Relaxed structures from a DFT study of W on Mo's site beside a vacancy of Te in free-standing monolayer 2H-MoTe2

They can include metastable forms and reference structures, such as a clean host or a free molecule. Learned potentials proposed many of the starting structures, and made any amorphous part.

A slab (Mo35Te71W, charge +2), relaxed in r2SCAN+rVV10:
107
Lattice="21.2375 0 0 -10.6187 18.3922 0 0 0 20" pbc="T T F"
Te -1.731 5.129 8.113
Te 1.734 5.127 8.114
Te -6.93 14.22 8.108
Te 6.934 14.219 8.109
Te 7.059 2.067 8.207
Te 10.621 2.073 8.195
Te 14.182 2.068 8.208
Te 5.294 5.124 8.199
Te 8.845 5.122 8.21
Te 12.395 5.123 8.209
Te 15.945 5.127 8.199
Te -3.534 8.158 8.207
Te 0.002 8.17 8.214
Te 3.536 8.156 8.209
Te 7.088 8.18 8.194
Te 10.62 8.194 8.209
Te 14.151 8.182 8.195
Te -5.283 11.206 8.209
Te -1.757 11.228 8.197
Te 1.76 11.227 8.196
Te 5.285 11.205 8.209
Te 8.853 11.272 8.208
Te 12.387 11.272 8.206
Te -3.487 14.291 8.208
Te 0.002 14.299 8.192
Te 3.49 14.291 8.208
Te -8.65 17.305 8.157
Te -5.219 17.343 8.159
Te 5.226 17.344 8.163
Te 8.655 17.303 8.155
Te -1.75 17.392 8.209
Te 1.755 17.391 8.207
Te 3.414 2.077 8.302
Te 17.826 2.081 8.301
Te 10.621 14.451 8.303
Mo 7.078 0.008 10
Mo 10.622 0.042 10
Mo 14.161 0.007 10
Te -0.001 1.252 9.999
Mo 5.298 3.116 10.001
Mo 8.846 3.072 10
Mo 12.394 3.074 10
Mo 15.944 3.118 10
Mo -1.529 3.315 10
Mo 1.531 3.312 10
Mo -3.485 6.1 10
Mo 0.003 6.083 10
Mo 3.486 6.097 10.001
Mo 10.621 6.149 10
Mo 7.063 6.151 10
Mo 14.175 6.151 10
Mo -1.772 9.19 10
Mo 1.774 9.191 10.001
Mo 5.313 9.167 10
Mo 8.842 9.221 10
Mo 12.397 9.223 10
Mo 15.927 9.167 10
Mo -3.514 12.243 10
Mo 3.516 12.242 10
Mo -7.049 12.263 10
Mo 0.002 12.256 10
Mo 7.05 12.262 10
Mo 10.621 12.302 10
Mo -8.495 15.236 10
Mo 8.5 15.236 10
Mo -5.273 15.309 10
Mo -1.737 15.334 10
Mo 1.74 15.335 10
Mo 5.277 15.307 10
W 10.621 16.827 10
Mo -6.923 18.325 10
Mo 6.933 18.332 10
Te 3.414 2.077 11.698
Te 17.826 2.081 11.7
Te 10.621 14.451 11.696
Te 7.059 2.067 11.794
Te 10.621 2.073 11.806
Te 14.182 2.068 11.792
Te 5.294 5.124 11.802
Te 8.845 5.122 11.791
Te 12.395 5.123 11.792
Te 15.945 5.127 11.802
Te -3.535 8.158 11.793
Te 0.001 8.17 11.787
Te 3.537 8.156 11.792
Te 7.088 8.181 11.807
Te 10.62 8.194 11.792
Te 14.151 8.182 11.806
Te -5.283 11.206 11.792
Te -1.757 11.228 11.804
Te 1.76 11.228 11.805
Te 5.285 11.205 11.792
Te 8.853 11.272 11.792
Te 12.387 11.272 11.794
Te -3.487 14.291 11.792
Te 0.002 14.299 11.808
Te 3.491 14.291 11.792
Te -8.65 17.305 11.843
Te -5.219 17.343 11.841
Te 5.226 17.344 11.837
Te 8.655 17.303 11.845
Te -1.75 17.392 11.792
Te 1.755 17.391 11.794
Te -1.732 5.129 11.887
Te 1.734 5.127 11.887
Te -6.93 14.22 11.892
Te 6.934 14.219 11.891

A slab (Mo35Te71W), relaxed in r2SCAN+rVV10:
107
Lattice="21.2375 0 0 -10.6187 18.3922 0 0 0 20" pbc="T T F"
Te -0.001 2.055 8.028
Te 3.515 2.081 8.282
Te 7.073 2.056 8.348
Te 14.164 2.056 8.348
Te 17.722 2.08 8.282
Te -1.784 5.06 8.292
Te 1.784 5.061 8.291
Te 5.315 5.117 8.337
Te 15.922 5.116 8.337
Te 0 8.163 8.324
Te -7.093 14.308 8.348
Te 7.092 14.308 8.349
Te 10.618 14.302 8.34
Te -8.893 17.384 8.285
Te -5.314 17.375 8.316
Te 5.313 17.375 8.317
Te 8.891 17.383 8.285
Te 10.618 2.052 8.363
Te 8.85 5.115 8.374
Te 12.387 5.115 8.374
Te -3.543 8.162 8.351
Te 3.543 8.163 8.351
Te 7.082 8.177 8.376
Te 10.619 8.178 8.38
Te 14.155 8.177 8.376
Te -5.316 11.237 8.367
Te -1.773 11.233 8.356
Te 1.773 11.233 8.356
Te 5.316 11.237 8.368
Te 8.851 11.24 8.377
Te 12.386 11.241 8.377
Te -3.546 14.304 8.354
Te 0 14.304 8.352
Te 3.546 14.304 8.355
Te -1.772 17.376 8.352
Te 1.771 17.376 8.352
W -0.002 0.219 9.987
Mo -1.6 2.95 9.996
Mo 1.599 2.952 9.996
Mo 3.499 0.037 10.06
Mo 7.055 0.007 10.131
Mo 10.618 0.006 10.149
Mo 14.181 0.007 10.131
Mo 17.738 0.036 10.06
Mo 5.272 3.078 10.119
Mo 15.965 3.078 10.119
Mo 0 6.069 10.068
Mo 3.528 6.092 10.122
Mo 17.709 6.092 10.123
Mo -1.763 9.171 10.136
Mo 1.763 9.171 10.136
Mo 0 12.257 10.146
Mo -5.329 15.347 10.132
Mo -1.774 15.33 10.144
Mo 1.773 15.33 10.144
Mo 5.328 15.346 10.133
Mo 8.874 15.358 10.12
Mo 12.364 15.358 10.12
Mo 8.839 3.065 10.157
Mo 12.398 3.065 10.157
Mo 7.066 6.126 10.161
Mo 10.619 6.135 10.173
Mo 14.171 6.125 10.161
Mo -5.301 9.188 10.161
Mo 5.301 9.188 10.161
Mo 8.85 9.198 10.175
Mo 12.388 9.198 10.175
Mo -7.082 12.277 10.16
Mo -3.543 12.26 10.152
Mo 3.543 12.26 10.152
Mo 7.082 12.276 10.161
Mo 10.618 12.28 10.163
Te -8.937 17.517 11.842
Te 8.935 17.517 11.843
Te 7.031 2.046 11.927
Te 10.618 2.043 11.948
Te 14.206 2.046 11.927
Te 3.391 2.051 11.854
Te 17.845 2.05 11.855
Te -1.699 4.959 11.851
Te 1.698 4.96 11.852
Te 5.277 5.091 11.941
Te 15.96 5.091 11.941
Te -3.515 8.13 11.932
Te 0 8.097 11.903
Te 3.515 8.13 11.932
Te -1.767 11.22 11.934
Te 1.767 11.22 11.934
Te -3.557 14.32 11.931
Te 0 14.306 11.937
Te 3.556 14.32 11.931
Te 10.619 14.349 11.939
Te -7.105 14.353 11.931
Te 7.105 14.352 11.932
Te -5.373 17.411 11.899
Te -1.789 17.38 11.931
Te 1.788 17.38 11.931
Te 5.372 17.41 11.899
Te 8.838 5.103 11.958
Te 12.399 5.103 11.958
Te 7.067 8.17 11.959
Te 10.619 8.177 11.972
Te 14.17 8.17 11.96
Te -5.308 11.242 11.95
Te 5.308 11.242 11.951
Te 8.848 11.257 11.96
Te 12.389 11.257 11.96

A slab (Mo35Te71W, net moment 2 μB), relaxed in r2SCAN+rVV10:
107
Lattice="21.2375 0 0 -10.6187 18.3922 0 0 0 20" pbc="T T F"
Te 3.57 2.022 8.088
Te 17.664 2.021 8.088
Te -1.767 5.147 8.09
Te 1.762 5.147 8.09
Te -8.816 17.36 8.09
Te 8.812 17.36 8.09
Te 7.108 2.034 8.163
Te 14.126 2.034 8.163
Te 8.844 5.111 8.184
Te 12.39 5.111 8.184
Te -3.546 8.209 8.161
Te 3.542 8.209 8.161
Te 7.075 8.173 8.184
Te 10.617 8.176 8.247
Te 14.158 8.173 8.184
Te 8.848 11.243 8.184
Te 12.386 11.243 8.184
Te -1.767 11.251 8.179
Te 1.763 11.252 8.179
Te -7.057 14.288 8.162
Te -3.533 14.308 8.18
Te -0.002 14.308 8.243
Te 3.529 14.308 8.18
Te 7.054 14.288 8.162
Te -1.766 17.364 8.18
Te 1.762 17.364 8.179
Te 10.617 2.042 8.251
Te 5.267 5.088 8.318
Te 15.967 5.088 8.318
Te -0.002 8.15 8.304
Te -5.308 11.244 8.251
Te 5.305 11.244 8.251
Te 10.617 14.348 8.315
Te -5.332 17.387 8.303
Te 5.328 17.387 8.303
Mo 7.156 0.046 10.001
Mo 14.078 0.045 10.001
Mo 3.396 0.089 9.999
Mo 17.838 0.088 9.999
Te -0.002 2.031 9.993
Mo 5.321 2.896 10.001
Mo 15.913 2.896 10
Mo 8.804 3.089 10.001
Mo 12.43 3.089 10.001
Mo 2.236 3.333 9.999
Mo 18.998 3.333 10
Mo -0.002 5.963 9.999
Mo 10.617 6.084 10.001
Mo -3.401 6.232 10
Mo 3.396 6.232 10
Mo 7.127 6.161 10
Mo 14.107 6.161 10
Mo 5.304 9.15 10
Mo 15.93 9.15 10
Mo -1.849 9.245 10
Mo 1.845 9.245 10
Mo 8.805 9.222 10
Mo 12.429 9.222 10
Mo -0.002 12.222 10
Mo 10.617 12.204 10
Mo -3.491 12.294 10
Mo 3.487 12.294 10
Mo 7.119 12.292 10
Mo 14.115 12.292 10
Mo -5.312 15.243 10
Mo 5.309 15.243 10
Mo -8.701 15.4 10
Mo -1.808 15.351 10.001
Mo 1.805 15.351 10.001
Mo 8.698 15.4 10
W 10.617 17.854 9.999
Mo -0.002 18.335 10.001
Te 5.266 5.088 11.683
Te 15.967 5.088 11.682
Te -0.002 8.15 11.695
Te -5.308 11.244 11.749
Te 5.305 11.244 11.749
Te 10.617 14.348 11.684
Te -5.333 17.387 11.697
Te 5.329 17.387 11.697
Te 7.108 2.034 11.839
Te 10.617 2.042 11.751
Te 14.126 2.034 11.839
Te 8.844 5.111 11.817
Te 12.39 5.111 11.817
Te -3.545 8.209 11.839
Te 3.541 8.209 11.839
Te 7.075 8.173 11.816
Te 10.617 8.176 11.753
Te 14.159 8.173 11.816
Te 8.848 11.243 11.816
Te 12.386 11.243 11.816
Te -1.767 11.251 11.821
Te 1.763 11.251 11.821
Te -7.058 14.289 11.838
Te -3.533 14.308 11.821
Te -0.002 14.308 11.758
Te 3.53 14.308 11.82
Te 7.054 14.289 11.838
Te -1.767 17.364 11.822
Te 1.763 17.364 11.822
Te 3.568 2.021 11.912
Te 17.666 2.02 11.912
Te -1.766 5.147 11.91
Te 1.761 5.147 11.909
Te -8.817 17.361 11.908
Te 8.813 17.361 11.908

A slab (Mo35Te71W, net moment 4 μB), relaxed in r2SCAN+rVV10:
107
Lattice="21.2375 0 0 -10.6187 18.3922 0 0 0 20" pbc="T T F"
Te 3.61 2.031 8.137
Te -1.762 5.138 8.093
Te 1.779 5.075 8.143
Te 6.929 14.236 8.125
Te -6.952 14.268 8.121
Te 5.163 17.292 8.143
Te 14.154 2.036 8.205
Te 17.701 1.988 8.217
Te 7.117 2.056 8.211
Te 10.632 2.056 8.2
Te 5.319 5.126 8.229
Te 8.872 5.131 8.2
Te 12.404 5.123 8.207
Te 15.958 5.113 8.238
Te -3.543 8.181 8.189
Te 3.543 8.158 8.192
Te 7.102 8.195 8.2
Te 10.631 8.214 8.216
Te 14.154 8.196 8.197
Te -5.292 11.231 8.216
Te -1.762 11.213 8.191
Te 1.746 11.202 8.189
Te 5.279 11.208 8.215
Te 8.86 11.309 8.212
Te 12.382 11.313 8.21
Te -3.487 14.283 8.198
Te -0.01 14.274 8.199
Te 3.464 14.257 8.197
Te -5.21 17.342 8.189
Te -8.665 17.412 8.179
Te -1.744 17.366 8.193
Te 1.729 17.359 8.202
Te 8.635 17.365 8.17
Te 0.003 8.119 8.252
Te 10.615 14.527 8.31
Mo 10.608 0.009 9.999
Mo 3.734 0.062 9.999
Te -0.015 1.559 9.999
Mo 15.917 3.039 10
Mo 5.327 3.056 9.999
Mo 8.878 3.088 9.999
Mo 12.393 3.069 9.999
Mo 2.036 3.169 10
Mo 19.278 3.317 10
Mo 0.009 6.004 10
Mo 3.504 6.134 10
Mo -3.468 6.166 10
Mo 7.111 6.157 9.999
Mo 10.633 6.154 9.999
Mo 14.162 6.162 9.999
Mo -1.796 9.191 9.999
Mo 1.796 9.183 9.999
Mo 5.308 9.164 9.999
Mo 15.93 9.185 9.999
Mo 8.854 9.25 9.998
Mo 12.405 9.253 9.998
Mo -3.504 12.249 9.999
Mo -0.007 12.226 9.999
Mo 3.486 12.225 9.999
Mo -7.056 12.301 9.998
Mo 7.043 12.271 9.998
Mo 10.623 12.363 9.998
Mo -8.519 15.332 9.999
Mo -5.254 15.29 9.999
Mo -1.748 15.323 9.999
Mo 1.73 15.307 9.999
Mo 5.223 15.264 9.998
Mo 8.505 15.293 9.998
W 10.598 16.955 9.998
Mo 6.813 18.29 9.999
Mo -3.49 18.385 9.999
Mo 3.493 18.364 9.999
Te 0.003 8.12 11.747
Te 10.615 14.526 11.685
Te 14.153 2.036 11.793
Te 17.701 1.987 11.782
Te 7.117 2.056 11.787
Te 10.632 2.056 11.798
Te 5.32 5.126 11.77
Te 8.872 5.131 11.798
Te 12.404 5.123 11.791
Te 15.957 5.113 11.761
Te -3.543 8.181 11.81
Te 3.544 8.159 11.807
Te 7.102 8.196 11.797
Te 10.631 8.215 11.781
Te 14.153 8.196 11.8
Te -5.293 11.231 11.781
Te -1.762 11.214 11.807
Te 1.746 11.203 11.809
Te 5.28 11.209 11.782
Te 8.861 11.309 11.785
Te 12.381 11.313 11.786
Te -3.487 14.283 11.8
Te -0.01 14.274 11.798
Te 3.464 14.257 11.8
Te -5.21 17.342 11.809
Te -8.666 17.411 11.818
Te -1.744 17.366 11.804
Te 1.729 17.359 11.796
Te 8.636 17.364 11.827
Te 3.611 2.03 11.862
Te -1.762 5.138 11.907
Te 1.779 5.075 11.857
Te 6.929 14.236 11.872
Te -6.953 14.268 11.876
Te 5.164 17.292 11.854

A slab (Mo35Te71W), relaxed in r2SCAN+rVV10:
107
Lattice="21.2375 0 0 -10.6187 18.3922 0 0 0 20" pbc="T T F"
Te -1.715 5.18 8.104
Te 1.719 5.18 8.105
Te -6.923 14.209 8.127
Te 6.927 14.21 8.127
Te 7.032 2.052 8.22
Te 10.62 2.063 8.206
Te 14.209 2.052 8.219
Te 5.277 5.111 8.206
Te 8.838 5.112 8.215
Te 12.402 5.112 8.214
Te 15.964 5.111 8.207
Te -3.532 8.167 8.21
Te 0.002 8.215 8.2
Te 3.535 8.168 8.21
Te 7.085 8.176 8.201
Te 10.62 8.188 8.211
Te 14.156 8.176 8.202
Te -5.273 11.204 8.203
Te -1.755 11.237 8.195
Te 1.758 11.237 8.194
Te 5.276 11.205 8.203
Te 8.852 11.273 8.214
Te 12.389 11.273 8.213
Te -3.478 14.283 8.205
Te 0.002 14.297 8.191
Te 3.482 14.283 8.205
Te -8.635 17.296 8.167
Te -5.212 17.33 8.162
Te 5.216 17.33 8.162
Te 8.64 17.298 8.168
Te -1.748 17.379 8.206
Te 1.752 17.38 8.206
Te 3.33 2.081 8.332
Te 17.911 2.082 8.332
Te 10.62 14.451 8.302
Mo 10.621 0.021 10
Te 0.002 1.275 9.999
Mo 5.257 3.102 10
Mo 8.834 3.065 10
Mo 12.406 3.065 10
Mo 15.984 3.102 10
Mo -1.447 3.395 10
Mo 1.451 3.394 10
Mo -3.477 6.118 10
Mo 3.481 6.118 10
Mo 7.055 6.143 10
Mo 10.621 6.141 10
Mo 14.185 6.142 10
Mo 0.002 6.164 10
Mo -1.766 9.208 10
Mo 1.77 9.209 10
Mo 5.308 9.175 10
Mo 8.845 9.216 10
Mo 12.395 9.216 10
Mo 15.934 9.175 10
Mo -7.026 12.242 10
Mo -3.506 12.241 10
Mo 3.509 12.24 10
Mo 7.029 12.243 10
Mo 0.002 12.26 10
Mo 10.621 12.314 10
Mo -8.52 15.234 10
Mo 8.524 15.236 10
Mo -5.245 15.287 10
Mo -1.732 15.324 10
Mo 1.736 15.325 10
Mo 5.249 15.287 10
W 10.621 16.861 10
Mo -6.914 18.311 10
Mo 6.917 18.312 10
Mo -3.526 18.375 10
Mo 3.531 18.376 10
Te 3.33 2.081 11.668
Te 17.911 2.082 11.668
Te 10.62 14.452 11.698
Te 7.032 2.052 11.781
Te 10.62 2.063 11.794
Te 14.209 2.052 11.781
Te 5.277 5.111 11.794
Te 8.838 5.112 11.785
Te 12.402 5.112 11.786
Te 15.964 5.111 11.794
Te -3.532 8.167 11.79
Te 0.002 8.215 11.8
Te 3.535 8.168 11.79
Te 7.085 8.177 11.799
Te 10.62 8.188 11.789
Te 14.156 8.176 11.799
Te -5.273 11.205 11.797
Te -1.755 11.237 11.805
Te 1.758 11.237 11.806
Te 5.276 11.205 11.797
Te 8.852 11.273 11.786
Te 12.389 11.273 11.786
Te -3.478 14.283 11.796
Te 0.002 14.297 11.81
Te 3.482 14.283 11.795
Te -8.635 17.296 11.833
Te -5.213 17.33 11.839
Te 5.217 17.33 11.839
Te 8.64 17.298 11.831
Te -1.748 17.379 11.795
Te 1.752 17.379 11.795
Te -1.715 5.18 11.896
Te 1.72 5.18 11.896
Te -6.924 14.209 11.873
Te 6.927 14.21 11.873

A slab (Mo35Te71W, charge +1, net moment 1 μB), relaxed in r2SCAN+rVV10:
107
Lattice="21.2375 0 0 -10.6187 18.3922 0 0 0 20" pbc="T T F"
Te 1.729 5.15 8.111
Te -1.718 5.164 8.105
Te -6.934 14.222 8.115
Te 6.922 14.211 8.12
Te 5.21 17.323 8.147
Te 7.055 2.066 8.211
Te 10.628 2.068 8.2
Te 14.206 2.053 8.211
Te 5.293 5.124 8.2
Te 8.85 5.119 8.211
Te 12.408 5.114 8.212
Te 15.964 5.113 8.205
Te -3.533 8.165 8.208
Te 0.001 8.197 8.205
Te 3.535 8.16 8.21
Te 7.09 8.18 8.197
Te 10.625 8.19 8.209
Te 14.158 8.177 8.196
Te -5.284 11.209 8.207
Te -1.762 11.235 8.195
Te 1.753 11.231 8.195
Te 5.277 11.203 8.206
Te 8.852 11.271 8.209
Te 12.388 11.271 8.208
Te -3.49 14.291 8.205
Te -0.007 14.3 8.192
Te 3.475 14.28 8.202
Te -8.648 17.309 8.161
Te -5.223 17.344 8.164
Te 8.648 17.298 8.161
Te -1.756 17.389 8.205
Te 1.75 17.385 8.209
Te 3.392 2.088 8.309
Te 17.894 2.076 8.332
Te 10.616 14.452 8.303
Mo 7.08 0.005 10
Mo 10.614 0.031 10
Te -0.006 1.263 9.998
Mo 5.29 3.118 10
Mo 8.849 3.071 10
Mo 12.41 3.064 9.999
Mo 15.969 3.102 10
Mo 1.502 3.345 10
Mo -1.462 3.375 10
Mo -3.473 6.115 10
Mo 0.009 6.13 10
Mo 3.489 6.103 10
Mo 7.066 6.147 9.999
Mo 10.627 6.144 9.999
Mo 14.188 6.147 9.999
Mo -1.77 9.202 10
Mo 1.768 9.2 10
Mo 5.31 9.168 9.999
Mo 8.848 9.218 9.999
Mo 12.401 9.219 9.999
Mo 15.929 9.173 9.999
Mo -3.517 12.247 9.999
Mo 3.505 12.239 9.999
Mo 7.038 12.246 9.999
Mo -7.046 12.259 9.999
Mo -0.006 12.259 10
Mo 10.622 12.306 9.998
Mo -8.51 15.243 9.999
Mo 8.505 15.234 9.999
Mo -5.267 15.302 10
Mo -1.745 15.334 10
Mo 1.733 15.326 9.999
Mo 5.245 15.282 9.999
W 10.612 16.842 9.999
Mo -6.927 18.336 10
Mo 6.894 18.296 10
Mo 3.537 18.384 10
Te 3.392 2.088 11.692
Te 17.894 2.075 11.668
Te 10.616 14.451 11.695
Te 7.055 2.066 11.788
Te 10.628 2.068 11.799
Te 14.205 2.053 11.788
Te 5.294 5.124 11.799
Te 8.85 5.119 11.788
Te 12.408 5.114 11.786
Te 15.964 5.113 11.794
Te -3.534 8.166 11.791
Te 0.001 8.197 11.795
Te 3.535 8.16 11.789
Te 7.09 8.18 11.801
Te 10.625 8.19 11.789
Te 14.158 8.177 11.803
Te -5.285 11.209 11.791
Te -1.762 11.235 11.804
Te 1.753 11.232 11.804
Te 5.277 11.203 11.792
Te 8.853 11.272 11.788
Te 12.387 11.272 11.79
Te -3.49 14.291 11.794
Te -0.006 14.3 11.807
Te 3.475 14.28 11.797
Te -8.649 17.309 11.837
Te -5.223 17.343 11.836
Te 8.648 17.298 11.837
Te -1.755 17.389 11.794
Te 1.75 17.385 11.791
Te -1.718 5.164 11.895
Te 1.73 5.15 11.889
Te -6.935 14.222 11.883
Te 6.922 14.211 11.878
Te 5.21 17.322 11.851

A slab (Mo35Te71W, charge +1, net moment 3 μB), relaxed in r2SCAN+rVV10:
107
Lattice="21.2375 0 0 -10.6187 18.3922 0 0 0 20" pbc="T T F"
Te 3.629 2.021 8.122
Te 17.609 2.02 8.122
Te -1.777 5.052 8.133
Te 1.778 5.051 8.134
Te -6.944 14.265 8.122
Te 6.945 14.265 8.122
Te 7.119 2.056 8.208
Te 10.619 2.06 8.2
Te 14.119 2.055 8.208
Te 5.316 5.125 8.231
Te 8.86 5.14 8.2
Te 12.378 5.14 8.2
Te 15.922 5.125 8.231
Te -3.543 8.154 8.19
Te 3.543 8.155 8.19
Te 7.097 8.205 8.198
Te 10.619 8.229 8.216
Te 14.141 8.205 8.198
Te -5.289 11.222 8.219
Te -1.755 11.196 8.192
Te 1.756 11.196 8.192
Te 5.289 11.222 8.219
Te 8.861 11.324 8.211
Te 12.377 11.324 8.211
Te -3.477 14.273 8.198
Te 0 14.27 8.202
Te 3.477 14.273 8.197
Te -5.199 17.336 8.194
Te 5.199 17.335 8.194
Te -8.652 17.412 8.172
Te -1.735 17.363 8.196
Te 1.735 17.363 8.196
Te 8.651 17.412 8.172
Te 0 8.084 8.254
Te 10.619 14.548 8.312
Mo 10.619 0.011 10.001
Mo 3.737 0.066 10
Mo 17.5 0.065 9.999
Te 0 1.565 10.001
Mo 5.327 3.048 9.999
Mo 15.911 3.047 9.999
Mo 8.869 3.094 10.001
Mo 12.368 3.093 10.001
Mo 2.077 3.156 9.998
Mo 19.159 3.157 9.998
Mo 0 5.952 9.997
Mo -3.49 6.126 9.998
Mo 3.492 6.126 9.998
Mo 7.103 6.168 10
Mo 10.619 6.168 10.001
Mo 14.136 6.168 10
Mo -1.795 9.165 9.998
Mo 1.796 9.165 9.998
Mo 5.307 9.17 9.999
Mo 15.931 9.17 9.999
Mo 8.845 9.265 10
Mo 12.394 9.264 10
Mo -3.497 12.238 10
Mo 0 12.217 10
Mo 3.497 12.238 10
Mo -7.055 12.3 10
Mo 7.056 12.299 10
Mo 10.619 12.38 10
Mo -8.508 15.34 10
Mo -5.244 15.281 10
Mo -1.74 15.318 10.001
Mo 1.74 15.318 10.001
Mo 5.244 15.28 10
Mo 8.508 15.339 10
W 10.618 16.978 10
Mo -3.482 18.387 10.001
Mo 3.482 18.387 10
Te 0 8.083 11.741
Te 10.619 14.548 11.688
Te 7.118 2.056 11.792
Te 10.619 2.061 11.801
Te 14.12 2.056 11.792
Te 5.315 5.125 11.767
Te 8.86 5.14 11.801
Te 12.379 5.14 11.801
Te 15.924 5.125 11.766
Te -3.542 8.154 11.807
Te 3.543 8.154 11.807
Te 7.096 8.205 11.802
Te 10.619 8.229 11.785
Te 14.142 8.205 11.802
Te -5.289 11.222 11.781
Te -1.755 11.195 11.806
Te 1.755 11.195 11.806
Te 5.289 11.222 11.781
Te 8.861 11.324 11.789
Te 12.377 11.324 11.789
Te -3.477 14.273 11.803
Te 0 14.269 11.798
Te 3.477 14.272 11.803
Te -5.2 17.336 11.806
Te 5.2 17.336 11.806
Te -8.652 17.412 11.827
Te -1.736 17.363 11.806
Te 1.736 17.363 11.805
Te 8.652 17.412 11.827
Te 3.627 2.021 11.876
Te 17.611 2.021 11.876
Te -1.776 5.052 11.862
Te 1.778 5.052 11.861
Te -6.945 14.265 11.878
Te 6.945 14.265 11.878

A slab (Mo35Te71W, charge +1, net moment 1 μB), relaxed in r2SCAN+rVV10:
107
Lattice="21.2375 0 0 -10.6187 18.3922 0 0 0 20" pbc="T T F"
Te 3.631 2.023 8.11
Te 17.61 2.027 8.129
Te 1.772 5.042 8.135
Te -1.785 5.054 8.125
Te -6.942 14.272 8.124
Te 6.95 14.27 8.122
Te 7.132 2.049 8.189
Te 10.623 2.062 8.206
Te 14.117 2.058 8.204
Te 8.86 5.138 8.199
Te 12.378 5.143 8.195
Te 15.922 5.13 8.24
Te -3.544 8.159 8.186
Te 3.54 8.155 8.182
Te 7.094 8.204 8.192
Te 10.618 8.23 8.222
Te 14.14 8.209 8.197
Te -5.288 11.225 8.223
Te -1.753 11.196 8.192
Te 1.757 11.197 8.188
Te 5.29 11.22 8.227
Te 8.862 11.326 8.21
Te 12.378 11.329 8.208
Te -3.474 14.273 8.193
Te 0.004 14.269 8.206
Te 3.48 14.275 8.196
Te -5.197 17.341 8.195
Te 5.201 17.341 8.199
Te -8.653 17.425 8.171
Te -1.733 17.363 8.198
Te 1.739 17.364 8.192
Te 8.658 17.42 8.171
Te 5.305 5.111 8.263
Te 0.001 8.074 8.27
Te 10.623 14.553 8.316
Mo 7.14 0.011 10
Mo 10.626 0.006 10
Mo 14.096 0.002 10
Mo 3.745 0.077 10
Mo 17.51 0.066 10.001
Te 0.008 1.584 10.003
Mo 5.347 2.984 10
Mo 15.902 3.043 10
Mo 2.109 3.144 10
Mo 8.86 3.089 10
Mo 12.374 3.102 10
Mo 19.166 3.172 10
Mo -0.007 5.921 9.999
Mo -3.485 6.138 9.999
Mo 3.451 6.141 9.999
Mo 7.113 6.177 10
Mo 10.621 6.16 10
Mo 14.126 6.174 10
Mo -1.804 9.167 9.999
Mo 1.808 9.173 9.999
Mo 5.305 9.156 10
Mo 15.932 9.168 10
Mo 8.835 9.266 10
Mo 12.396 9.273 10
Mo -3.491 12.244 10
Mo 0.004 12.211 10
Mo 3.491 12.242 10
Mo -7.058 12.305 10
Mo 7.063 12.305 10
Mo 10.621 12.38 10
Mo -5.234 15.282 10
Mo -1.743 15.316 10
Mo 1.747 15.322 10
Mo 5.247 15.281 10
Mo 8.512 15.349 10.001
Mo -8.503 15.354 10.001
W 10.624 16.991 10.001
Te 5.305 5.111 11.736
Te 0.001 8.074 11.728
Te 10.623 14.553 11.685
Te 7.132 2.049 11.812
Te 10.623 2.062 11.795
Te 14.117 2.059 11.797
Te 8.859 5.138 11.801
Te 12.379 5.143 11.805
Te 15.922 5.13 11.76
Te -3.543 8.158 11.813
Te 3.539 8.155 11.817
Te 7.094 8.204 11.808
Te 10.618 8.23 11.779
Te 14.14 8.209 11.803
Te -5.288 11.225 11.777
Te -1.753 11.195 11.808
Te 1.756 11.196 11.811
Te 5.29 11.22 11.773
Te 8.862 11.325 11.79
Te 12.378 11.329 11.792
Te -3.474 14.273 11.808
Te 0.004 14.268 11.794
Te 3.48 14.274 11.804
Te -5.197 17.341 11.805
Te 5.201 17.34 11.802
Te -8.653 17.425 11.83
Te -1.733 17.363 11.802
Te 1.739 17.364 11.809
Te 8.658 17.42 11.831
Te 3.631 2.023 11.89
Te 17.61 2.027 11.872
Te 1.772 5.042 11.864
Te -1.785 5.055 11.873
Te -6.942 14.272 11.877
Te 6.95 14.27 11.879
